Relaxed crystal structures

La2O3 (P1), no spin, relaxed in r2SCAN:
{"group": "P1", "cell": {"a": 7.86, "b": 10.797, "c": 9.895, "alpha": 82.27, "beta": 78.77, "gamma": 79.61}, "sites": [["La", "1a", 0, 0, 0], ["La", "1a", -0.0161, 0.7478, 0.3158], ["La", "1a", 0.1974, 0.5938, 0.6675], ["La", "1a", 0.1672, 0.3239, 1.0001], ["La", "1a", 0.3365, 0.6426, 1.0074], ["La", "1a", 0.483, 0.7321, 0.3313], ["La", "1a", 0.5002, 0.0017, 0.9771], ["La", "1a", 0.6689, 0.5942, 0.6678], ["La", "1a", 0.6688, 0.3203, 1.0033], ["La", "1a", 0.834, 0.668, 0.9895], ["La", "1a", 0.0255, 0.2457, 0.6554], ["La", "1a", 0.1454, 0.0777, 0.3334], ["La", "1a", 0.3233, 0.4148, 0.3482], ["La", "1a", 0.3575, 0.9086, 0.6334], ["La", "1a", 0.5271, 0.2634, 0.6432], ["La", "1a", 0.6494, 0.0598, 0.3372], ["La", "1a", 0.7988, 0.4186, 0.3443], ["La", "1a", 0.865, 0.8926, 0.6398], ["O", "1a", 0.0431, 0.7762, 0.0751], ["O", "1a", 0.0819, 0.2968, 0.3846], ["O", "1a", 0.0754, 1.0435, 0.5889], ["O", "1a", 0.1369, 0.5428, 0.9099], ["O", "1a", 0.1613, 0.783, 0.5141], ["O", "1a", 0.2145, 0.1034, 0.0978], ["O", "1a", 0.2422, 0.3694, 0.6193], ["O", "1a", 0.2833, 0.965, 0.8515], ["O", "1a", 0.2621, 0.6259, 0.2694], ["O", "1a", 0.3723, 0.4056, 0.1125], ["O", "1a", 0.3886, 0.7004, 0.7441], ["O", "1a", 0.4108, 0.9617, 0.3609], ["O", "1a", 0.4984, 0.5356, 0.4794], ["O", "1a", 0.4742, 0.2356, 0.8767], ["O", "1a", 0.5256, 0.7781, 0.0836], ["O", "1a", 0.5936, 0.0513, 0.6005], ["O", "1a", 0.634, 0.5426, 0.9099], ["O", "1a", 0.6846, 0.0954, 0.0979], ["O", "1a", 0.6876, 0.7906, 0.5055], ["O", "1a", 0.5901, 0.2757, 0.3716], ["O", "1a", 0.7869, 0.6311, 0.2583], ["O", "1a", 0.8038, 0.9095, 0.8734], ["O", "1a", 0.8966, 0.6759, 0.728], ["O", "1a", 0.8722, 0.3896, 0.1178], ["O", "1a", 0.9406, 0.968, 0.287], ["O", "1a", 0.9652, 0.2253, 0.8913], ["O", "1a", 0.7689, 0.3726, 0.6179]]}
